Relaxed structures: F-43m AlP(100) on Pnma SrCaGe(001)

8 cells of AlP(100) on 3 of SrCaGe(001), with [011] along [100]; the film is strained by +4.7% and −4.4% in the plane and −0.1% along its normal. The learned potential PET-MAD placed the film on the substrate, for up to three pairs of terminations. DFT then relaxed up to 6 Å on each side of the interface, with the rest of the substrate held and the rest of the film rigid, and the same atoms of each slab alone.

The interface (56 Al, 30 Ca, 30 Ge, 56 P and 30 Sr atoms), relaxed in r2SCAN+rVV10:
202
Lattice="0 8.089 0 -14.768 0 0 0 0 53.76" pbc="T T F"
Sr -11.074 3.718 6.844
Sr -6.151 3.718 6.844
Sr -1.229 3.718 6.844
Ge -13.539 1.967 7.678
Ge -8.616 1.967 7.678
Ge -3.693 1.967 7.678
Ca -13.543 7.097 7.661
Ca -8.62 7.097 7.661
Ca -3.697 7.097 7.661
Ca -11.076 1.132 9.145
Ca -6.154 1.132 9.145
Ca -1.231 1.132 9.145
Ge -11.081 6.144 9.28
Ge -6.159 6.144 9.28
Ge -1.236 6.144 9.28
Sr -13.538 3.943 10.077
Sr -8.615 3.943 10.077
Sr -3.693 3.943 10.077
Sr -13.536 7.968 11.349
Sr -8.614 7.968 11.349
Sr -3.691 7.968 11.349
Ge -11.076 2.159 12.035
Ge -6.153 2.159 12.035
Ge -1.231 2.159 12.035
Ca -11.076 5.239 12.325
Ca -6.153 5.239 12.325
Ca -1.231 5.239 12.325
Ca -13.537 2.85 13.679
Ca -8.615 2.85 13.679
Ca -3.692 2.85 13.679
Ge -13.537 5.931 13.969
Ge -8.615 5.931 13.969
Ge -3.692 5.931 13.969
Sr -11.076 0.174 14.634
Sr -6.153 0.174 14.634
Sr -1.231 0.174 14.634
Sr -11.076 4.219 15.928
Sr -6.153 4.219 15.928
Sr -1.231 4.219 15.928
Ge -13.537 1.886 16.593
Ge -8.615 1.886 16.593
Ge -3.692 1.886 16.593
Ca -13.537 6.894 16.883
Ca -8.615 6.894 16.883
Ca -3.692 6.894 16.883
Ca -11.076 1.195 18.236
Ca -6.153 1.195 18.236
Ca -1.231 1.195 18.236
Ge -11.076 6.203 18.527
Ge -6.153 6.203 18.527
Ge -1.231 6.203 18.527
Sr -13.537 3.87 19.191
Sr -8.615 3.87 19.191
Sr -3.692 3.87 19.191
Sr -13.537 7.915 20.486
Sr -8.615 7.915 20.486
Sr -3.692 7.915 20.486
Ge -11.076 2.159 21.151
Ge -6.153 2.159 21.151
Ge -1.231 2.159 21.151
Ca -11.076 5.239 21.441
Ca -6.153 5.239 21.441
Ca -1.231 5.239 21.441
Ca -13.537 2.85 22.794
Ca -8.615 2.85 22.794
Ca -3.692 2.85 22.794
Ge -13.537 5.931 23.084
Ge -8.615 5.931 23.084
Ge -3.692 5.931 23.084
Sr -6.3 0.091 23.815
Sr -1.085 0.091 23.814
Sr -11.077 0.222 23.785
Sr -11.077 4.048 24.893
Sr -6.159 4.112 25.12
Sr -1.228 4.111 25.121
Ge -13.487 1.924 25.659
Ge -8.668 1.925 25.659
Ca -13.458 7.002 25.877
Ca -8.698 7.002 25.878
Ca -3.693 7.23 26.075
Ge -3.694 2.109 26.548
Ge -11.078 6.051 27.107
Ge -6.249 6.306 27.177
Ge -1.139 6.304 27.178
Ca -6.624 1.18 27.83
Ca -0.762 1.18 27.835
Ca -11.078 1.071 28.002
Sr -13.38 3.954 28.142
Sr -8.775 3.952 28.146
Sr -3.698 4.863 28.735
Al -3.696 1.653 29.075
Al -11.08 6.126 29.428
Al -0.324 6.344 29.431
Al -7.072 6.351 29.429
P -12.987 1.793 30.146
P -9.174 1.791 30.149
P -5.622 2.023 30.338
P -1.771 2.016 30.341
P -13.059 5.88 30.596
P -9.103 5.879 30.597
P -5.354 6.047 30.828
P -2.042 6.042 30.829
Al -12.952 0.018 31.722
Al -9.212 0.017 31.724
Al -12.961 3.653 31.714
Al -9.202 3.652 31.715
Al -5.521 0.071 31.844
Al -1.875 0.066 31.846
Al -5.545 3.937 31.871
Al -1.849 3.932 31.872
P -11.082 3.865 33.125
P -14.736 3.882 33.234
P -7.427 3.883 33.233
P -14.753 8.028 33.221
P -11.082 7.964 33.15
P -7.409 8.03 33.221
P -3.698 0.004 33.291
P -3.697 3.937 33.289
Al -11.082 1.884 34.498
Al -7.393 1.908 34.543
Al -0.002 1.907 34.543
Al -11.082 5.925 34.471
Al -7.394 5.964 34.492
Al -3.698 6.004 34.513
Al 0 5.963 34.492
Al -3.698 1.963 34.572
P -12.927 1.916 35.955
P -9.236 1.916 35.955
P -5.543 1.916 35.955
P -1.851 1.916 35.955
P -12.927 5.96 35.955
P -9.236 5.96 35.955
P -5.543 5.96 35.955
P -1.851 5.96 35.955
Al -12.927 3.937 37.252
Al -9.235 3.937 37.252
Al -5.543 3.937 37.252
Al -1.851 3.937 37.252
Al -12.927 7.982 37.252
Al -9.235 7.982 37.252
Al -5.543 7.982 37.252
Al -1.851 7.982 37.252
P -11.081 3.938 38.685
P -7.389 3.938 38.685
P -3.697 3.938 38.685
P -0.005 3.938 38.685
P -11.081 7.983 38.685
P -7.389 7.983 38.685
P -3.697 7.983 38.685
P -0.005 7.983 38.685
Al -11.081 1.915 39.981
Al -7.389 1.915 39.981
Al -3.697 1.915 39.981
Al -0.005 1.915 39.981
Al -11.081 5.959 39.981
Al -7.389 5.959 39.981
Al -3.697 5.959 39.981
Al -0.005 5.959 39.981
P -12.927 1.916 41.415
P -9.236 1.916 41.415
P -5.543 1.916 41.415
P -1.851 1.916 41.415
P -12.927 5.96 41.415
P -9.236 5.96 41.415
P -5.543 5.96 41.415
P -1.851 5.96 41.415
Al -12.93 3.938 42.721
Al -9.236 3.938 42.69
Al -5.546 3.938 42.721
Al -1.852 3.938 42.69
Al -12.928 7.982 42.69
Al -9.238 7.983 42.721
Al -5.544 7.982 42.69
Al -1.854 7.983 42.721
P -11.062 3.938 44.143
P -7.412 3.937 44.147
P -3.678 3.938 44.143
P -0.028 3.937 44.147
P -14.754 7.983 44.143
P -11.104 7.981 44.147
P -7.37 7.983 44.143
P -3.72 7.981 44.147
Al -11.075 1.917 45.467
Al -7.386 1.913 45.467
Al -3.691 1.917 45.467
Al -0.002 1.913 45.467
Al -11.078 5.957 45.467
Al -7.383 5.961 45.467
Al -3.694 5.957 45.467
Al 0.001 5.961 45.467
Al -9.225 3.94 46.607
Al -1.841 3.94 46.607
Al -12.917 7.985 46.607
Al -5.533 7.985 46.607
P -9.231 1.755 46.919
P -1.847 1.755 46.919
P -12.922 2.079 46.919
P -5.538 2.079 46.919
P -12.923 5.8 46.919
P -5.539 5.8 46.919
P -9.23 6.124 46.919
P -1.846 6.124 46.919

The strained slab of F-43m AlP(100) alone (56 Al and 56 P atoms), relaxed in r2SCAN+rVV10:
112
Lattice="0 8.089 0 -14.768 0 0 0 0 30.24" pbc="T T F"
Al -11.083 1.938 6.756
Al -3.699 1.939 6.757
Al -7.391 5.983 6.757
Al -0.007 5.983 6.757
P -13.251 1.939 6.91
P -8.914 1.94 6.908
P -5.868 1.94 6.91
P -1.53 1.94 6.908
P -12.606 5.984 6.909
P -9.559 5.984 6.91
P -5.222 5.984 6.909
P -2.175 5.984 6.91
Al -12.929 3.962 8.273
Al -9.237 3.961 8.273
Al -5.544 3.962 8.274
Al -1.853 3.962 8.274
Al -12.929 8.006 8.274
Al -9.236 8.007 8.273
Al -5.545 8.007 8.273
Al -1.852 8.007 8.273
P -11.083 3.948 9.725
P -3.699 3.948 9.726
P -7.391 3.974 9.725
P -0.007 3.974 9.725
P -11.083 8.018 9.724
P -7.391 7.992 9.725
P -3.699 8.019 9.724
P -0.007 7.992 9.725
Al -11.083 1.938 11.022
Al -7.39 1.938 11.008
Al -3.699 1.938 11.022
Al -0.006 1.938 11.008
Al -11.082 5.983 11.008
Al -7.391 5.983 11.022
Al -3.698 5.983 11.008
Al -0.007 5.983 11.022
P -12.928 1.936 12.453
P -9.236 1.936 12.453
P -5.544 1.936 12.453
P -1.852 1.936 12.453
P -12.928 5.98 12.453
P -9.236 5.98 12.453
P -5.544 5.98 12.453
P -1.852 5.98 12.453
Al -12.928 3.957 13.749
Al -9.236 3.957 13.749
Al -5.544 3.957 13.749
Al -1.852 3.957 13.749
Al -12.928 8.002 13.749
Al -9.236 8.002 13.749
Al -5.544 8.002 13.749
Al -1.852 8.002 13.749
P -11.082 3.958 15.183
P -7.39 3.958 15.183
P -3.698 3.958 15.183
P -0.007 3.958 15.183
P -11.082 8.003 15.183
P -7.39 8.003 15.183
P -3.698 8.003 15.183
P -0.007 8.003 15.183
Al -11.082 1.935 16.479
Al -7.39 1.935 16.479
Al -3.698 1.935 16.479
Al -0.006 1.935 16.479
Al -11.082 5.979 16.479
Al -7.39 5.979 16.479
Al -3.698 5.979 16.479
Al -0.006 5.979 16.479
P -12.928 1.936 17.913
P -9.236 1.936 17.913
P -5.544 1.936 17.913
P -1.852 1.936 17.913
P -12.928 5.98 17.913
P -9.236 5.98 17.913
P -5.544 5.98 17.913
P -1.852 5.98 17.913
Al -12.931 3.958 19.219
Al -9.237 3.958 19.188
Al -5.547 3.958 19.219
Al -1.853 3.958 19.188
Al -12.929 8.002 19.188
Al -9.239 8.003 19.219
Al -5.545 8.002 19.188
Al -1.855 8.003 19.219
P -11.063 3.958 20.641
P -7.413 3.957 20.645
P -3.679 3.958 20.641
P -0.029 3.957 20.645
P -14.755 8.002 20.641
P -11.105 8.001 20.645
P -7.371 8.002 20.641
P -3.721 8.001 20.645
Al -11.076 1.937 21.964
Al -7.387 1.933 21.965
Al -3.692 1.937 21.964
Al -0.003 1.933 21.965
Al -11.079 5.977 21.965
Al -7.384 5.981 21.964
Al -3.695 5.977 21.965
Al 0 5.981 21.964
Al -9.226 3.96 23.105
Al -1.842 3.96 23.105
Al -12.918 8.005 23.105
Al -5.534 8.005 23.105
P -9.232 1.775 23.417
P -1.848 1.775 23.417
P -12.923 2.099 23.417
P -5.539 2.099 23.417
P -12.924 5.82 23.417
P -5.54 5.82 23.417
P -9.231 6.144 23.417
P -1.847 6.144 23.417

The interface (56 Al, 30 Ca, 30 Ge, 56 P and 30 Sr atoms), relaxed in r2SCAN+rVV10:
202
Lattice="0 8.089 0 -14.768 0 0 0 0 56" pbc="T T F"
Sr -11.074 3.718 7.129
Sr -6.151 3.718 7.129
Sr -1.229 3.718 7.129
Ca -13.543 7.097 7.946
Ca -8.62 7.097 7.946
Ca -3.697 7.097 7.946
Ge -13.539 1.967 7.963
Ge -8.616 1.967 7.963
Ge -3.693 1.967 7.963
Ca -11.076 1.132 9.43
Ca -6.154 1.132 9.43
Ca -1.231 1.132 9.43
Ge -11.081 6.144 9.565
Ge -6.159 6.144 9.565
Ge -1.236 6.144 9.565
Sr -13.538 3.943 10.362
Sr -8.615 3.943 10.362
Sr -3.693 3.943 10.362
Sr -13.536 7.968 11.633
Sr -8.614 7.968 11.633
Sr -3.691 7.968 11.633
Ge -11.076 2.159 12.32
Ge -6.153 2.159 12.32
Ge -1.231 2.159 12.32
Ca -11.076 5.239 12.61
Ca -6.153 5.239 12.61
Ca -1.231 5.239 12.61
Ca -13.537 2.85 13.963
Ca -8.615 2.85 13.963
Ca -3.692 2.85 13.963
Ge -13.537 5.931 14.254
Ge -8.615 5.931 14.254
Ge -3.692 5.931 14.254
Sr -11.076 0.174 14.918
Sr -6.153 0.174 14.918
Sr -1.231 0.174 14.918
Sr -11.076 4.219 16.213
Sr -6.153 4.219 16.213
Sr -1.231 4.219 16.213
Ge -13.537 1.886 16.878
Ge -8.615 1.886 16.878
Ge -3.692 1.886 16.878
Ca -13.537 6.894 17.168
Ca -8.615 6.894 17.168
Ca -3.692 6.894 17.168
Ca -11.076 1.195 18.521
Ca -6.153 1.195 18.521
Ca -1.231 1.195 18.521
Ge -11.076 6.203 18.811
Ge -6.153 6.203 18.811
Ge -1.231 6.203 18.811
Sr -13.537 3.87 19.476
Sr -8.615 3.87 19.476
Sr -3.692 3.87 19.476
Sr -13.537 7.915 20.77
Sr -8.615 7.915 20.77
Sr -3.692 7.915 20.77
Ge -11.076 2.159 21.435
Ge -6.153 2.159 21.435
Ge -1.231 2.159 21.435
Ca -11.076 5.239 21.726
Ca -6.153 5.239 21.726
Ca -1.231 5.239 21.726
Ca -13.537 2.85 23.079
Ca -8.615 2.85 23.079
Ca -3.692 2.85 23.079
Ge -13.537 5.931 23.369
Ge -8.615 5.931 23.369
Ge -3.692 5.931 23.369
Sr -11.175 0.124 23.944
Sr -6.167 0.111 24.143
Sr -1.061 0.203 24.079
Sr -6.103 3.943 25.259
Sr -11.201 4.354 25.349
Sr -1.266 4.115 25.409
Ge -8.561 1.844 25.901
Ge -3.641 1.859 25.89
Ge -13.651 1.837 26.044
Ca -3.542 6.996 26.227
Ca -8.631 6.895 26.316
Ca -11.018 0.876 27.247
Ge -6.017 6.212 27.23
Ca -13.866 6.908 27.349
Ca -6.17 1.04 27.995
Ca -1.396 1.486 28.036
Ge -11.076 6.078 28.086
Sr -8.751 3.922 28.567
Sr -12.783 3.466 28.73
Ge -1.988 6.478 28.713
P -7.379 6.53 29.046
P -3.762 1.679 29.518
Sr -4.738 4.734 29.547
P -0.142 5.281 29.623
P -10.514 1.635 29.695
Al -10.842 7.452 30.368
Al -3.245 7.76 30.658
Al -0.173 3.01 30.806
Al -7.081 2.478 30.912
Al -14.685 7.223 30.894
Al -7.156 7.872 30.952
Al -10.836 2.923 31.466
Al -3.477 2.539 31.567
P -12.647 7.43 32.048
P -5.186 7.312 32.134
P -9.118 7.371 32.149
P -12.928 3.407 32.222
P -8.826 3.406 32.354
P -5.438 3.352 32.392
P -1.66 7.5 32.393
P -1.623 3.382 32.561
Al -12.729 1.3 33.497
Al -9.035 1.266 33.542
Al -12.724 5.461 33.495
Al -5.329 1.213 33.569
Al -5.343 5.418 33.607
Al -9 5.453 33.573
Al -1.665 5.486 33.675
Al -1.598 1.334 33.765
P -10.888 1.338 34.987
P -7.186 1.298 35.001
P -14.53 5.413 35.017
P -10.885 5.385 34.981
P -7.182 5.414 35.042
P -14.476 1.326 35.074
P -3.519 1.323 35.071
P -3.517 5.388 35.062
Al -14.559 3.361 36.325
Al -10.867 3.361 36.325
Al -7.175 3.361 36.325
Al -3.483 3.361 36.325
Al -14.559 7.405 36.325
Al -10.867 7.405 36.325
Al -7.175 7.405 36.325
Al -3.483 7.405 36.325
P -12.713 3.361 37.758
P -9.021 3.361 37.758
P -5.33 3.361 37.758
P -1.637 3.361 37.758
P -12.713 7.406 37.758
P -9.021 7.406 37.758
P -5.33 7.406 37.758
P -1.637 7.406 37.758
Al -12.713 1.338 39.055
Al -9.021 1.338 39.055
Al -5.329 1.338 39.055
Al -1.637 1.338 39.055
Al -12.713 5.383 39.055
Al -9.021 5.383 39.055
Al -5.329 5.383 39.055
Al -1.637 5.383 39.055
P -14.559 1.339 40.488
P -10.867 1.339 40.488
P -7.175 1.339 40.488
P -3.483 1.339 40.488
P -14.559 5.384 40.488
P -10.867 5.384 40.488
P -7.175 5.384 40.488
P -3.483 5.384 40.488
Al -14.559 3.361 41.784
Al -10.867 3.361 41.784
Al -7.175 3.361 41.784
Al -3.483 3.361 41.784
Al -14.559 7.405 41.784
Al -10.867 7.405 41.784
Al -7.175 7.405 41.784
Al -3.483 7.405 41.784
P -12.714 3.362 43.203
P -9.021 3.36 43.228
P -5.33 3.362 43.203
P -1.637 3.36 43.228
P -12.713 7.405 43.228
P -9.022 7.406 43.203
P -5.329 7.405 43.228
P -1.638 7.406 43.203
Al -9.024 1.315 44.502
Al -1.64 1.315 44.502
Al -12.716 1.362 44.499
Al -5.332 1.362 44.499
Al -12.716 5.359 44.502
Al -9.024 5.407 44.499
Al -5.332 5.359 44.502
Al -1.64 5.407 44.499
P -14.561 1.339 45.945
P -10.872 1.341 45.945
P -7.177 1.339 45.945
P -3.488 1.341 45.945
P -14.564 5.386 45.945
P -10.869 5.384 45.945
P -7.18 5.386 45.945
P -3.485 5.384 45.945
Al -10.436 3.36 47.162
Al -7.614 3.362 47.157
Al -3.052 3.36 47.162
Al -0.23 3.362 47.157
Al -14.128 7.404 47.162
Al -11.306 7.407 47.157
Al -6.744 7.404 47.162
Al -3.922 7.407 47.157
P -9.023 3.339 48.876
P -1.639 3.339 48.876
P -12.715 7.384 48.876
P -5.331 7.384 48.876

The strained slab of F-43m AlP(100) alone (56 Al and 56 P atoms), relaxed in r2SCAN+rVV10:
112
Lattice="0 8.089 0 -14.768 0 0 0 0 33.6" pbc="T T F"
P -10.946 1.325 7.009
P -3.562 1.325 7.011
P -14.638 5.369 7.011
P -7.255 5.369 7.01
Al -10.914 2.796 8.656
Al -3.531 2.796 8.658
Al -14.606 3.898 8.656
Al -7.224 3.898 8.655
Al -14.606 6.84 8.657
Al -7.223 6.84 8.656
Al -10.915 7.943 8.655
Al -3.531 7.942 8.657
P -12.759 3.35 9.993
P -9.068 3.343 9.993
P -5.377 3.349 9.993
P -1.683 3.343 9.993
P -12.758 7.387 9.993
P -9.069 7.394 9.992
P -5.377 7.387 9.993
P -1.684 7.394 9.993
Al -12.79 1.324 11.303
Al -9.04 1.323 11.309
Al -5.406 1.324 11.304
Al -1.656 1.323 11.309
Al -12.732 5.368 11.309
Al -9.098 5.368 11.304
Al -5.348 5.368 11.309
Al -1.714 5.368 11.304
P -10.916 1.322 12.725
P -3.532 1.322 12.725
P -14.608 5.366 12.725
P -7.224 5.366 12.725
P -14.605 1.321 12.762
P -7.222 1.321 12.762
P -10.913 5.366 12.761
P -3.53 5.366 12.762
Al -14.606 3.343 14.034
Al -10.914 3.343 14.034
Al -7.222 3.343 14.034
Al -3.53 3.343 14.034
Al -14.606 7.387 14.034
Al -10.914 7.387 14.034
Al -7.222 7.387 14.034
Al -3.53 7.387 14.034
P -12.76 3.344 15.468
P -9.068 3.344 15.468
P -5.376 3.344 15.468
P -1.684 3.344 15.468
P -12.76 7.388 15.468
P -9.068 7.388 15.468
P -5.376 7.388 15.468
P -1.684 7.388 15.468
Al -12.76 1.321 16.764
Al -9.068 1.321 16.764
Al -5.376 1.321 16.764
Al -1.684 1.321 16.764
Al -12.76 5.365 16.764
Al -9.068 5.365 16.764
Al -5.376 5.365 16.764
Al -1.684 5.365 16.764
P -14.606 1.322 18.198
P -10.914 1.322 18.198
P -7.222 1.322 18.198
P -3.53 1.322 18.198
P -14.606 5.366 18.198
P -10.914 5.366 18.198
P -7.222 5.366 18.198
P -3.53 5.366 18.198
Al -14.606 3.343 19.494
Al -10.914 3.343 19.494
Al -7.222 3.343 19.494
Al -3.53 3.343 19.494
Al -14.606 7.387 19.494
Al -10.914 7.387 19.494
Al -7.222 7.387 19.494
Al -3.53 7.387 19.494
P -12.761 3.344 20.913
P -9.068 3.343 20.938
P -5.377 3.344 20.913
P -1.684 3.343 20.938
P -12.76 7.387 20.938
P -9.069 7.389 20.913
P -5.376 7.387 20.938
P -1.685 7.389 20.913
Al -12.763 1.345 22.209
Al -9.071 1.297 22.212
Al -5.379 1.345 22.209
Al -1.687 1.297 22.212
Al -12.763 5.341 22.212
Al -5.379 5.341 22.212
Al -9.071 5.389 22.209
Al -1.687 5.389 22.209
P -14.608 1.322 23.654
P -10.919 1.323 23.654
P -7.224 1.322 23.654
P -3.535 1.323 23.654
P -14.611 5.368 23.654
P -10.916 5.366 23.654
P -7.227 5.368 23.654
P -3.532 5.366 23.654
Al -10.483 3.342 24.872
Al -7.661 3.344 24.867
Al -3.099 3.342 24.872
Al -0.277 3.344 24.867
Al -14.175 7.387 24.872
Al -11.353 7.389 24.867
Al -6.791 7.387 24.872
Al -3.969 7.389 24.867
P -9.07 3.322 26.586
P -1.686 3.322 26.586
P -12.762 7.366 26.586
P -5.378 7.366 26.586
